Relaxed structures from a DFT study of the reaction GeH2* → GeH* + H* (decomposition of an adsorbed fragment; the group's H moves to a surface Ge atom that is bonded to its site) bridging neighbouring atoms of two dimers in one row (Si and Si) on otherwise clean Si0.5Ge0.5(001)-2×1, strained to the lattice of Si (−2.0%)

They can include metastable forms and reference structures, such as a clean host or a free molecule. Learned potentials proposed many of the starting structures, and made any amorphous part.

A slab (Ge57H34Si56), relaxed in r2SCAN+rVV10 with the first 64 atoms held:
147
Lattice="15.3748 0 0 0 15.3748 0 0 0 25" pbc="T T F"
H 1.922 0.803 6.033
H 5.766 0.766 6
H 9.609 0.803 6.033
H 13.453 0.766 6
H 1.922 3.04 6.033
H 9.609 3.04 6.033
H 5.766 3.078 6
H 13.453 3.078 6
H 1.922 4.647 6.033
H 5.766 4.647 6.033
H 9.609 4.61 6
H 13.453 4.61 6
H 1.922 6.884 6.033
H 5.766 6.884 6.033
H 9.609 6.921 6
H 13.453 6.921 6
H 1.922 8.453 6
H 5.766 8.453 6
H 9.609 8.453 6
H 13.453 8.491 6.033
H 13.453 10.728 6.033
H 1.922 10.765 6
H 5.766 10.765 6
H 9.609 10.765 6
H 1.922 12.335 6.033
H 5.766 12.335 6.033
H 9.609 12.297 6
H 13.453 12.335 6.033
H 1.922 14.571 6.033
H 5.766 14.571 6.033
H 9.609 14.609 6
H 13.453 14.571 6.033
Si 1.922 1.922 7.018
Ge 5.766 1.922 7.018
Si 9.609 1.922 7.018
Ge 13.453 1.922 7.018
Si 1.922 5.766 7.018
Si 5.766 5.766 7.018
Ge 9.609 5.766 7.018
Ge 13.453 5.766 7.018
Ge 1.922 9.609 7.018
Ge 5.766 9.609 7.018
Ge 9.609 9.609 7.018
Si 13.453 9.609 7.018
Si 1.922 13.453 7.018
Si 5.766 13.453 7.018
Ge 9.609 13.453 7.018
Si 13.453 13.453 7.018
Si 0 1.922 8.424
Ge 3.844 1.922 8.424
Si 7.687 1.922 8.424
Ge 11.531 1.922 8.424
Ge 0 5.766 8.424
Si 3.844 5.766 8.424
Ge 7.687 5.766 8.424
Ge 11.531 5.766 8.424
Ge 0 9.609 8.424
Si 3.844 9.609 8.424
Si 7.687 9.609 8.424
Si 11.531 9.609 8.424
Ge 0 13.453 8.424
Ge 3.844 13.453 8.424
Si 7.687 13.453 8.424
Si 11.531 13.453 8.424
Si 15.309 0.025 9.822
Ge 7.683 3.819 9.847
Si 3.897 3.871 9.796
Ge 3.825 7.684 9.814
Ge 7.654 7.712 9.83
Ge 11.565 7.704 9.826
Si 15.357 7.687 9.821
Si 0.009 11.532 9.81
Ge 3.88 11.508 9.83
Si 7.69 11.533 9.755
Si 11.581 11.541 9.758
Si 7.67 15.37 9.803
Ge 15.32 3.82 9.852
Si 11.582 3.853 9.854
Ge 11.526 15.335 9.879
Ge 3.838 15.368 9.883
Si 9.636 11.569 11.018
Si 1.845 0.024 11.15
Ge 1.974 3.814 11.144
Si 1.874 7.715 11.147
Si 9.612 7.689 11.111
Si 1.916 11.509 11.124
Ge 9.653 3.845 11.232
Si 9.542 15.317 11.203
Si 13.446 -0.001 11.315
Ge 5.759 3.852 11.333
Si 13.426 3.854 11.329
Ge 5.73 7.691 11.325
Ge 13.49 7.709 11.313
Ge 5.833 11.534 11.285
Ge 13.482 11.549 11.254
Ge 5.799 15.346 11.343
Si 9.682 9.649 12.284
Si 1.917 1.894 12.521
Si 9.584 1.857 12.539
Ge 1.913 5.784 12.54
Si 1.924 9.626 12.476
Ge 1.897 13.445 12.501
Si 9.532 13.359 12.515
Ge 9.628 5.856 12.611
Si 13.436 1.929 12.693
Si 13.501 9.645 12.737
Si 13.475 13.457 12.727
Ge 5.713 1.916 12.821
Ge 5.775 5.785 12.845
Ge 13.451 5.774 12.835
Ge 5.772 9.621 12.788
Ge 5.813 13.411 12.866
Si 7.946 9.637 13.765
Ge 11.419 9.687 13.894
Ge 0.04 1.881 14.04
Si 0.112 9.556 14.002
Si 3.705 9.701 14.038
Ge 11.436 13.159 13.981
Ge 7.778 1.765 14.135
Si 3.677 1.992 14.084
Ge 11.463 2.094 14.056
Si 0.09 5.934 14.131
Si 3.737 13.264 14.086
Si 0.035 13.573 14.08
Ge 3.758 5.635 14.217
Ge 11.434 6.018 14.221
Si 7.841 13.326 14.191
Ge 7.773 5.972 14.269
Si 0.949 3.91 14.849
Si 2.811 7.701 14.82
Si 0.953 11.574 14.786
Ge 2.848 15.302 14.886
Ge 10.517 15.308 14.862
Ge 8.761 3.853 14.999
Si 8.456 11.311 15.327
Si 8.518 8.034 15.386
Si 0.587 7.783 15.53
Si 11.047 3.932 15.636
Si 8.266 15.242 15.582
Ge 0.467 0.008 15.69
Ge 3.224 11.478 15.67
Ge 3.207 3.743 15.752
Ge 10.915 11.368 15.819
Ge 10.97 7.982 15.858
H 5.907 9.654 16.647
Ge 7.433 9.682 16.843
H 7.724 9.707 18.349

A slab (Ge57H34Si56), relaxed in r2SCAN+rVV10 with the first 64 atoms held:
147
Lattice="15.3748 0 0 0 15.3748 0 0 0 25" pbc="T T F"
H 1.922 0.803 6.033
H 5.766 0.766 6
H 9.609 0.803 6.033
H 13.453 0.766 6
H 1.922 3.04 6.033
H 9.609 3.04 6.033
H 5.766 3.078 6
H 13.453 3.078 6
H 1.922 4.647 6.033
H 5.766 4.647 6.033
H 9.609 4.61 6
H 13.453 4.61 6
H 1.922 6.884 6.033
H 5.766 6.884 6.033
H 9.609 6.921 6
H 13.453 6.921 6
H 1.922 8.453 6
H 5.766 8.453 6
H 9.609 8.453 6
H 13.453 8.491 6.033
H 13.453 10.728 6.033
H 1.922 10.765 6
H 5.766 10.765 6
H 9.609 10.765 6
H 1.922 12.335 6.033
H 5.766 12.335 6.033
H 9.609 12.297 6
H 13.453 12.335 6.033
H 1.922 14.571 6.033
H 5.766 14.571 6.033
H 9.609 14.609 6
H 13.453 14.571 6.033
Si 1.922 1.922 7.018
Ge 5.766 1.922 7.018
Si 9.609 1.922 7.018
Ge 13.453 1.922 7.018
Si 1.922 5.766 7.018
Si 5.766 5.766 7.018
Ge 9.609 5.766 7.018
Ge 13.453 5.766 7.018
Ge 1.922 9.609 7.018
Ge 5.766 9.609 7.018
Ge 9.609 9.609 7.018
Si 13.453 9.609 7.018
Si 1.922 13.453 7.018
Si 5.766 13.453 7.018
Ge 9.609 13.453 7.018
Si 13.453 13.453 7.018
Si 0 1.922 8.424
Ge 3.844 1.922 8.424
Si 7.687 1.922 8.424
Ge 11.531 1.922 8.424
Ge 0 5.766 8.424
Si 3.844 5.766 8.424
Ge 7.687 5.766 8.424
Ge 11.531 5.766 8.424
Ge 0 9.609 8.424
Si 3.844 9.609 8.424
Si 7.687 9.609 8.424
Si 11.531 9.609 8.424
Ge 0 13.453 8.424
Ge 3.844 13.453 8.424
Si 7.687 13.453 8.424
Si 11.531 13.453 8.424
Si 7.692 0 9.79
Si 15.328 0.026 9.814
Ge 15.296 3.812 9.836
Si 3.862 3.87 9.793
Si 11.558 3.851 9.841
Si 0.022 7.686 9.818
Ge 3.878 7.683 9.805
Ge 7.705 7.711 9.843
Ge 11.604 7.703 9.829
Ge 3.832 11.509 9.832
Si 7.667 11.531 9.775
Si 11.546 11.543 9.763
Si 15.342 11.537 9.816
Ge 7.64 3.825 9.856
Ge 11.553 15.334 9.885
Ge 3.868 15.372 9.873
Si 1.876 0.03 11.121
Ge 1.929 3.81 11.141
Si 1.932 7.722 11.127
Si 9.673 7.706 11.144
Si 1.866 11.516 11.136
Si 9.609 11.585 11.055
Ge 9.625 3.822 11.219
Si 9.559 15.33 11.191
Ge 5.699 3.848 11.344
Si 13.402 3.8 11.298
Ge 5.78 7.682 11.329
Ge 13.537 7.71 11.314
Ge 5.777 11.547 11.284
Ge 13.436 11.562 11.265
Ge 5.834 15.363 11.323
Si 13.491 15.354 11.323
Si 9.695 9.66 12.34
Si 1.924 1.884 12.508
Si 9.592 1.858 12.549
Ge 1.916 5.796 12.51
Si 1.923 9.617 12.475
Si 9.561 13.403 12.532
Ge 1.88 13.473 12.488
Ge 9.548 5.846 12.622
Si 13.427 1.903 12.695
Ge 13.537 5.722 12.748
Si 13.523 9.642 12.711
Ge 5.715 1.907 12.824
Ge 5.741 9.629 12.766
Ge 5.775 13.438 12.839
Si 13.419 13.464 12.758
Ge 5.777 5.774 12.854
Si 7.899 9.639 13.763
Ge 0.045 2.028 14.022
Si 3.697 9.517 14.047
Si 0.115 9.706 14
Ge 11.504 9.864 13.96
Si 0.019 13.269 14.045
Si 3.671 1.776 14.077
Ge 11.463 1.782 14.078
Si 0.124 5.626 14.127
Ge 11.381 13.398 14.063
Si 3.71 13.618 14.08
Ge 7.781 1.947 14.151
Ge 11.557 5.724 14.184
Ge 3.739 5.941 14.175
Si 7.788 13.278 14.169
Ge 7.754 5.738 14.31
Si 0.962 7.689 14.795
Ge 2.814 11.569 14.847
Ge 2.809 3.837 14.914
Si 10.472 3.761 14.876
Ge 10.636 7.821 14.867
Ge 0.899 15.301 14.902
Si 8.747 15.278 14.899
Si 8.257 7.917 15.308
Si 8.535 11.305 15.278
Si 0.514 11.485 15.527
Si 0.51 3.82 15.608
Si 3.159 7.799 15.6
Ge 3.277 0.002 15.722
Ge 11.002 11.547 15.718
Ge 11.023 15.286 15.688
Ge 8.255 3.785 15.824
H 6.065 9.659 16.878
Ge 7.604 9.708 16.884
H 8.073 9.637 18.344

A slab (Ge57H36Si56), relaxed in r2SCAN+rVV10 with the first 64 atoms held:
149
Lattice="15.3748 0 0 0 15.3748 0 0 0 25" pbc="T T F"
H 1.922 0.803 6.033
H 5.766 0.766 6
H 9.609 0.803 6.033
H 13.453 0.766 6
H 1.922 3.04 6.033
H 9.609 3.04 6.033
H 5.766 3.078 6
H 13.453 3.078 6
H 1.922 4.647 6.033
H 5.766 4.647 6.033
H 9.609 4.61 6
H 13.453 4.61 6
H 1.922 6.884 6.033
H 5.766 6.884 6.033
H 9.609 6.921 6
H 13.453 6.921 6
H 1.922 8.453 6
H 5.766 8.453 6
H 9.609 8.453 6
H 13.453 8.491 6.033
H 13.453 10.728 6.033
H 1.922 10.765 6
H 5.766 10.765 6
H 9.609 10.765 6
H 1.922 12.335 6.033
H 5.766 12.335 6.033
H 9.609 12.297 6
H 13.453 12.335 6.033
H 1.922 14.571 6.033
H 5.766 14.571 6.033
H 9.609 14.609 6
H 13.453 14.571 6.033
Si 1.922 1.922 7.018
Ge 5.766 1.922 7.018
Si 9.609 1.922 7.018
Ge 13.453 1.922 7.018
Si 1.922 5.766 7.018
Si 5.766 5.766 7.018
Ge 9.609 5.766 7.018
Ge 13.453 5.766 7.018
Ge 1.922 9.609 7.018
Ge 5.766 9.609 7.018
Ge 9.609 9.609 7.018
Si 13.453 9.609 7.018
Si 1.922 13.453 7.018
Si 5.766 13.453 7.018
Ge 9.609 13.453 7.018
Si 13.453 13.453 7.018
Si 0 1.922 8.424
Ge 3.844 1.922 8.424
Si 7.687 1.922 8.424
Ge 11.531 1.922 8.424
Ge 0 5.766 8.424
Si 3.844 5.766 8.424
Ge 7.687 5.766 8.424
Ge 11.531 5.766 8.424
Ge 0 9.609 8.424
Si 3.844 9.609 8.424
Si 7.687 9.609 8.424
Si 11.531 9.609 8.424
Ge 0 13.453 8.424
Ge 3.844 13.453 8.424
Si 7.687 13.453 8.424
Si 11.531 13.453 8.424
Si 7.689 0 9.786
Si 15.331 0.027 9.81
Ge 7.63 3.82 9.85
Si 11.544 3.848 9.845
Ge 15.284 3.814 9.841
Si 3.857 3.873 9.798
Si 0.024 7.685 9.818
Ge 3.88 7.682 9.806
Ge 7.708 7.709 9.841
Ge 11.605 7.703 9.83
Ge 3.837 11.509 9.831
Si 7.673 11.533 9.776
Si 11.549 11.544 9.759
Si 15.343 11.536 9.819
Ge 3.868 -0.002 9.872
Ge 11.555 15.335 9.882
Si 1.877 0.033 11.122
Ge 1.92 3.815 11.142
Si 1.935 7.721 11.128
Si 9.672 7.682 11.144
Si 1.871 11.515 11.136
Si 9.618 11.566 11.055
Ge 9.601 3.823 11.214
Si 9.557 15.338 11.183
Ge 5.833 -0.001 11.322
Si 13.388 3.815 11.308
Ge 5.697 3.861 11.348
Ge 5.784 7.678 11.327
Ge 13.543 7.702 11.316
Ge 5.783 11.541 11.284
Ge 13.433 11.554 11.268
Si 13.495 15.366 11.316
Si 9.714 9.642 12.327
Si 1.919 1.888 12.508
Si 9.581 1.86 12.544
Ge 1.915 5.798 12.518
Si 1.931 9.617 12.474
Si 9.559 13.405 12.508
Ge 1.885 13.474 12.484
Ge 9.567 5.814 12.61
Si 13.422 1.91 12.696
Si 13.536 9.636 12.715
Si 13.451 13.469 12.74
Ge 5.712 1.918 12.822
Ge 13.506 5.73 12.778
Ge 5.757 9.622 12.765
Ge 5.764 13.443 12.826
Ge 5.8 5.784 12.87
Si 7.923 9.62 13.752
Ge 11.49 9.639 13.924
Ge 0.04 2.033 14.024
Si 3.708 9.514 14.046
Si 0.127 9.699 14.002
Si 0.034 13.271 14.05
Ge 11.402 13.547 14.02
Si 3.668 1.784 14.074
Ge 11.448 1.819 14.065
Si 0.115 5.631 14.131
Si 7.787 13.332 14.137
Si 3.71 13.624 14.082
Ge 7.769 1.998 14.159
Ge 11.494 5.807 14.166
Ge 3.75 5.946 14.177
Ge 7.794 5.776 14.317
Si 0.973 7.683 14.804
Ge 2.823 11.568 14.843
Ge 2.812 3.846 14.916
Si 10.518 3.816 14.902
Ge 0.902 15.309 14.903
Si 8.728 15.335 14.894
Ge 10.797 7.811 15.346
Si 8.366 7.942 15.312
Si 8.423 11.328 15.268
Ge 10.848 11.537 15.266
Si 0.525 11.48 15.528
Si 0.513 3.824 15.608
Si 3.172 7.801 15.605
Ge 3.279 0.01 15.722
Ge 11.011 15.35 15.708
Ge 8.283 3.818 15.831
H 11.415 7.907 16.748
H 11.435 11.481 16.684
H 6.076 9.695 16.888
Ge 7.613 9.675 16.888
H 8.095 9.704 18.345

A slab (Ge57H34Si56), relaxed in r2SCAN+rVV10 with the first 64 atoms held:
147
Lattice="15.3748 0 0 0 15.3748 0 0 0 25" pbc="T T F"
H 1.922 0.803 6.033
H 5.766 0.766 6
H 9.609 0.803 6.033
H 13.453 0.766 6
H 1.922 3.04 6.033
H 9.609 3.04 6.033
H 5.766 3.078 6
H 13.453 3.078 6
H 1.922 4.647 6.033
H 5.766 4.647 6.033
H 9.609 4.61 6
H 13.453 4.61 6
H 1.922 6.884 6.033
H 5.766 6.884 6.033
H 9.609 6.921 6
H 13.453 6.921 6
H 1.922 8.453 6
H 5.766 8.453 6
H 9.609 8.453 6
H 13.453 8.491 6.033
H 13.453 10.728 6.033
H 1.922 10.765 6
H 5.766 10.765 6
H 9.609 10.765 6
H 1.922 12.335 6.033
H 5.766 12.335 6.033
H 9.609 12.297 6
H 13.453 12.335 6.033
H 1.922 14.571 6.033
H 5.766 14.571 6.033
H 9.609 14.609 6
H 13.453 14.571 6.033
Si 1.922 1.922 7.018
Ge 5.766 1.922 7.018
Si 9.609 1.922 7.018
Ge 13.453 1.922 7.018
Si 1.922 5.766 7.018
Si 5.766 5.766 7.018
Ge 9.609 5.766 7.018
Ge 13.453 5.766 7.018
Ge 1.922 9.609 7.018
Ge 5.766 9.609 7.018
Ge 9.609 9.609 7.018
Si 13.453 9.609 7.018
Si 1.922 13.453 7.018
Si 5.766 13.453 7.018
Ge 9.609 13.453 7.018
Si 13.453 13.453 7.018
Si 0 1.922 8.424
Ge 3.844 1.922 8.424
Si 7.687 1.922 8.424
Ge 11.531 1.922 8.424
Ge 0 5.766 8.424
Si 3.844 5.766 8.424
Ge 7.687 5.766 8.424
Ge 11.531 5.766 8.424
Ge 0 9.609 8.424
Si 3.844 9.609 8.424
Si 7.687 9.609 8.424
Si 11.531 9.609 8.424
Ge 0 13.453 8.424
Ge 3.844 13.453 8.424
Si 7.687 13.453 8.424
Si 11.531 13.453 8.424
Si 15.339 0.029 9.803
Ge 15.274 3.815 9.842
Si 3.851 3.875 9.799
Si 0.028 7.685 9.815
Ge 3.882 7.682 9.806
Ge 7.715 7.709 9.85
Ge 11.611 7.704 9.834
Ge 3.838 11.508 9.828
Si 7.674 11.532 9.779
Si 11.553 11.544 9.756
Si 15.345 11.535 9.818
Si 7.69 15.37 9.788
Ge 3.867 0.001 9.868
Ge 7.621 3.821 9.85
Si 11.534 3.846 9.851
Ge 11.561 15.336 9.878
Si 1.878 0.036 11.121
Ge 1.912 3.818 11.141
Si 1.937 7.719 11.126
Si 1.873 11.512 11.134
Si 9.627 11.544 11.054
Ge 9.586 3.821 11.222
Si 9.683 7.654 11.158
Si 9.567 15.334 11.183
Ge 5.828 0.01 11.317
Si 13.506 0.006 11.301
Si 13.379 3.827 11.314
Ge 5.69 3.875 11.349
Ge 5.782 7.673 11.328
Ge 13.555 7.691 11.314
Ge 5.78 11.536 11.285
Ge 13.43 11.546 11.265
Si 9.699 9.627 12.339
Si 9.573 1.848 12.549
Si 1.913 1.89 12.508
Ge 1.909 5.799 12.521
Si 1.925 9.616 12.473
Si 9.541 13.381 12.508
Ge 1.885 13.472 12.476
Si 13.42 1.915 12.69
Ge 9.569 5.799 12.652
Si 13.526 9.63 12.709
Si 13.485 13.478 12.707
Ge 5.701 1.93 12.816
Ge 13.471 5.734 12.797
Ge 5.744 9.614 12.768
Ge 5.739 13.452 12.808
Ge 5.807 5.793 12.886
Si 7.904 9.606 13.76
Ge 0.032 2.042 14.025
Ge 11.508 9.427 13.965
Si 3.697 9.51 14.05
Si 0.118 9.695 13.996
Si 0.044 13.278 14.046
Ge 11.459 13.645 14.007
Si 3.661 1.793 14.072
Ge 11.443 1.864 14.051
Si 0.099 5.635 14.123
Si 7.756 13.367 14.113
Si 3.699 13.627 14.082
Ge 7.744 2.055 14.165
Ge 11.491 5.946 14.228
Ge 3.746 5.953 14.178
Ge 7.791 5.833 14.349
Si 0.96 7.681 14.805
Ge 10.713 11.513 14.802
Ge 2.816 11.567 14.84
Si 8.679 0.009 14.864
Ge 2.801 3.854 14.913
Si 10.563 3.903 14.86
Ge 0.9 15.322 14.901
Si 8.497 7.97 15.314
Si 8.338 11.359 15.253
Si 0.516 11.48 15.52
Si 0.503 3.834 15.605
Si 3.158 7.801 15.611
Ge 3.276 0.017 15.72
Ge 10.966 0.033 15.706
Ge 8.332 3.857 15.82
Ge 10.969 7.826 15.79
H 6.093 9.739 16.882
Ge 7.63 9.65 16.886
H 8.108 9.78 18.339

A slab (Ge57H34Si56), relaxed in r2SCAN+rVV10 with the first 64 atoms held:
147
Lattice="15.3748 0 0 0 15.3748 0 0 0 25" pbc="T T F"
H 1.922 0.803 6.033
H 5.766 0.766 6
H 9.609 0.803 6.033
H 13.453 0.766 6
H 1.922 3.04 6.033
H 9.609 3.04 6.033
H 5.766 3.078 6
H 13.453 3.078 6
H 1.922 4.647 6.033
H 5.766 4.647 6.033
H 9.609 4.61 6
H 13.453 4.61 6
H 1.922 6.884 6.033
H 5.766 6.884 6.033
H 9.609 6.921 6
H 13.453 6.921 6
H 1.922 8.453 6
H 5.766 8.453 6
H 9.609 8.453 6
H 13.453 8.491 6.033
H 13.453 10.728 6.033
H 1.922 10.765 6
H 5.766 10.765 6
H 9.609 10.765 6
H 1.922 12.335 6.033
H 5.766 12.335 6.033
H 9.609 12.297 6
H 13.453 12.335 6.033
H 1.922 14.571 6.033
H 5.766 14.571 6.033
H 9.609 14.609 6
H 13.453 14.571 6.033
Si 1.922 1.922 7.018
Ge 5.766 1.922 7.018
Si 9.609 1.922 7.018
Ge 13.453 1.922 7.018
Si 1.922 5.766 7.018
Si 5.766 5.766 7.018
Ge 9.609 5.766 7.018
Ge 13.453 5.766 7.018
Ge 1.922 9.609 7.018
Ge 5.766 9.609 7.018
Ge 9.609 9.609 7.018
Si 13.453 9.609 7.018
Si 1.922 13.453 7.018
Si 5.766 13.453 7.018
Ge 9.609 13.453 7.018
Si 13.453 13.453 7.018
Si 0 1.922 8.424
Ge 3.844 1.922 8.424
Si 7.687 1.922 8.424
Ge 11.531 1.922 8.424
Ge 0 5.766 8.424
Si 3.844 5.766 8.424
Ge 7.687 5.766 8.424
Ge 11.531 5.766 8.424
Ge 0 9.609 8.424
Si 3.844 9.609 8.424
Si 7.687 9.609 8.424
Si 11.531 9.609 8.424
Ge 0 13.453 8.424
Ge 3.844 13.453 8.424
Si 7.687 13.453 8.424
Si 11.531 13.453 8.424
Si 7.692 0.001 9.779
Si 15.34 0.029 9.803
Ge 7.632 3.819 9.847
Si 11.552 3.845 9.84
Ge 15.286 3.813 9.84
Si 3.856 3.872 9.796
Si 0.016 7.687 9.817
Ge 3.871 7.684 9.803
Ge 7.715 7.712 9.846
Ge 11.595 7.714 9.85
Ge 3.83 11.507 9.827
Si 7.682 11.528 9.782
Si 11.541 11.534 9.773
Si 15.338 11.534 9.82
Ge 3.866 0.001 9.867
Ge 11.568 15.339 9.872
Si 1.88 0.035 11.12
Ge 1.921 3.814 11.144
Si 1.928 7.72 11.125
Si 1.868 11.511 11.137
Si 9.613 11.53 11.096
Ge 9.608 3.812 11.199
Si 9.656 7.694 11.187
Si 9.569 15.348 11.158
Ge 5.832 0.009 11.307
Si 13.51 -0.001 11.304
Si 13.394 3.82 11.307
Ge 5.697 3.858 11.34
Ge 5.781 7.673 11.313
Ge 13.546 7.701 11.326
Ge 5.781 11.54 11.271
Ge 13.429 11.544 11.277
Si 9.766 9.629 12.447
Si 1.924 1.885 12.512
Si 9.593 1.854 12.537
Ge 1.919 5.799 12.513
Si 1.926 9.613 12.477
Si 9.594 13.419 12.473
Ge 1.891 13.473 12.476
Ge 9.612 5.79 12.605
Si 13.429 1.911 12.688
Ge 5.722 9.617 12.75
Si 13.519 9.632 12.738
Si 13.47 13.48 12.718
Ge 5.717 1.919 12.818
Ge 13.492 5.726 12.783
Ge 5.745 13.449 12.795
Ge 5.795 5.786 12.854
Si 7.858 9.622 13.808
Ge 0.04 2.044 14.028
Ge 11.53 9.503 14.049
Si 0.122 9.708 14.005
Si 0.045 13.288 14.04
Ge 11.433 13.572 13.992
Si 3.676 1.775 14.075
Ge 11.458 1.836 14.057
Si 0.115 5.644 14.116
Si 3.697 9.502 14.057
Si 7.792 13.412 14.053
Si 3.709 13.619 14.077
Ge 7.775 2.027 14.152
Ge 3.751 5.94 14.17
Ge 11.511 5.91 14.198
Ge 7.8 5.749 14.269
Si 0.97 7.692 14.801
Ge 2.824 11.562 14.84
Si 8.751 0.004 14.874
Ge 2.819 3.838 14.91
Si 10.579 3.871 14.855
Ge 0.909 15.326 14.904
Si 8.653 7.817 15.168
Si 8.539 11.477 15.155
Ge 10.96 11.54 15.222
Si 0.527 11.496 15.52
Si 0.524 3.842 15.599
Si 3.171 7.786 15.612
Ge 3.289 0.003 15.723
Ge 11.032 15.359 15.701
Ge 8.335 3.833 15.809
Ge 11.06 7.782 15.784
H 6.047 9.702 16.207
Ge 7.598 9.647 16.406
H 11.413 11.572 16.69

A slab (Ge57H34Si56), relaxed in r2SCAN+rVV10 with the first 64 atoms held:
147
Lattice="15.3748 0 0 0 15.3748 0 0 0 25" pbc="T T F"
H 1.922 0.803 6.033
H 5.766 0.766 6
H 9.609 0.803 6.033
H 13.453 0.766 6
H 1.922 3.04 6.033
H 9.609 3.04 6.033
H 5.766 3.078 6
H 13.453 3.078 6
H 1.922 4.647 6.033
H 5.766 4.647 6.033
H 9.609 4.61 6
H 13.453 4.61 6
H 1.922 6.884 6.033
H 5.766 6.884 6.033
H 9.609 6.921 6
H 13.453 6.921 6
H 1.922 8.453 6
H 5.766 8.453 6
H 9.609 8.453 6
H 13.453 8.491 6.033
H 13.453 10.728 6.033
H 1.922 10.765 6
H 5.766 10.765 6
H 9.609 10.765 6
H 1.922 12.335 6.033
H 5.766 12.335 6.033
H 9.609 12.297 6
H 13.453 12.335 6.033
H 1.922 14.571 6.033
H 5.766 14.571 6.033
H 9.609 14.609 6
H 13.453 14.571 6.033
Si 1.922 1.922 7.018
Ge 5.766 1.922 7.018
Si 9.609 1.922 7.018
Ge 13.453 1.922 7.018
Si 1.922 5.766 7.018
Si 5.766 5.766 7.018
Ge 9.609 5.766 7.018
Ge 13.453 5.766 7.018
Ge 1.922 9.609 7.018
Ge 5.766 9.609 7.018
Ge 9.609 9.609 7.018
Si 13.453 9.609 7.018
Si 1.922 13.453 7.018
Si 5.766 13.453 7.018
Ge 9.609 13.453 7.018
Si 13.453 13.453 7.018
Si 0 1.922 8.424
Ge 3.844 1.922 8.424
Si 7.687 1.922 8.424
Ge 11.531 1.922 8.424
Ge 0 5.766 8.424
Si 3.844 5.766 8.424
Ge 7.687 5.766 8.424
Ge 11.531 5.766 8.424
Ge 0 9.609 8.424
Si 3.844 9.609 8.424
Si 7.687 9.609 8.424
Si 11.531 9.609 8.424
Ge 0 13.453 8.424
Ge 3.844 13.453 8.424
Si 7.687 13.453 8.424
Si 11.531 13.453 8.424
Si 7.697 0.001 9.784
Si 15.337 0.028 9.808
Ge 7.633 3.819 9.846
Si 11.559 3.846 9.835
Ge 15.294 3.812 9.836
Si 3.858 3.87 9.794
Si 0.013 7.687 9.818
Ge 3.87 7.683 9.802
Ge 7.713 7.714 9.847
Ge 11.587 7.714 9.849
Ge 3.828 11.508 9.829
Si 7.675 11.529 9.778
Si 11.539 11.535 9.775
Si 15.337 11.535 9.818
Ge 3.871 -0.001 9.869
Ge 11.569 15.338 9.875
Si 1.882 0.032 11.119
Ge 1.926 3.813 11.143
Si 1.927 7.721 11.124
Si 1.865 11.514 11.137
Si 9.601 11.556 11.087
Ge 9.616 3.814 11.189
Si 9.654 7.727 11.193
Si 9.574 15.345 11.168
Ge 5.698 3.843 11.338
Si 13.402 3.81 11.299
Ge 5.779 7.673 11.313
Ge 13.535 7.712 11.325
Ge 5.779 11.542 11.272
Ge 13.434 11.551 11.274
Ge 5.837 15.372 11.313
Si 13.506 15.361 11.313
Si 9.761 9.673 12.449
Si 1.928 1.884 12.51
Si 9.601 1.865 12.532
Ge 1.919 5.799 12.512
Si 1.925 9.614 12.474
Si 9.605 13.423 12.494
Ge 1.889 13.474 12.483
Ge 9.598 5.801 12.577
Si 13.434 1.908 12.686
Ge 5.72 9.619 12.747
Si 13.517 9.64 12.738
Si 13.443 13.472 12.738
Ge 5.725 1.907 12.824
Ge 13.523 5.722 12.76
Ge 5.779 5.773 12.841
Ge 5.761 13.439 12.812
Si 7.853 9.6 13.808
Ge 0.047 2.034 14.023
Si 0.122 9.705 14.003
Ge 11.528 9.79 14.045
Si 0.033 13.275 14.041
Ge 11.418 13.434 14.038
Si 3.68 1.772 14.074
Ge 11.468 1.807 14.059
Ge 7.795 1.965 14.143
Si 0.122 5.634 14.124
Ge 11.518 5.793 14.14
Si 3.695 9.506 14.052
Si 7.803 13.348 14.09
Si 3.715 13.618 14.079
Ge 7.79 5.677 14.238
Ge 3.748 5.94 14.173
Si 0.972 7.689 14.8
Ge 2.823 11.566 14.843
Ge 2.82 3.834 14.91
Si 10.54 3.804 14.883
Ge 0.904 15.309 14.902
Si 8.785 15.311 14.876
Si 8.711 11.444 15.137
Si 8.463 7.785 15.195
Ge 10.884 7.818 15.309
Si 0.526 11.488 15.524
Si 0.523 3.828 15.602
Si 3.172 7.791 15.609
Ge 3.283 0.002 15.723
Ge 11.114 11.594 15.7
Ge 11.057 15.309 15.675
Ge 8.299 3.784 15.819
H 6.039 9.715 16.186
Ge 7.59 9.704 16.401
H 11.364 7.825 16.768
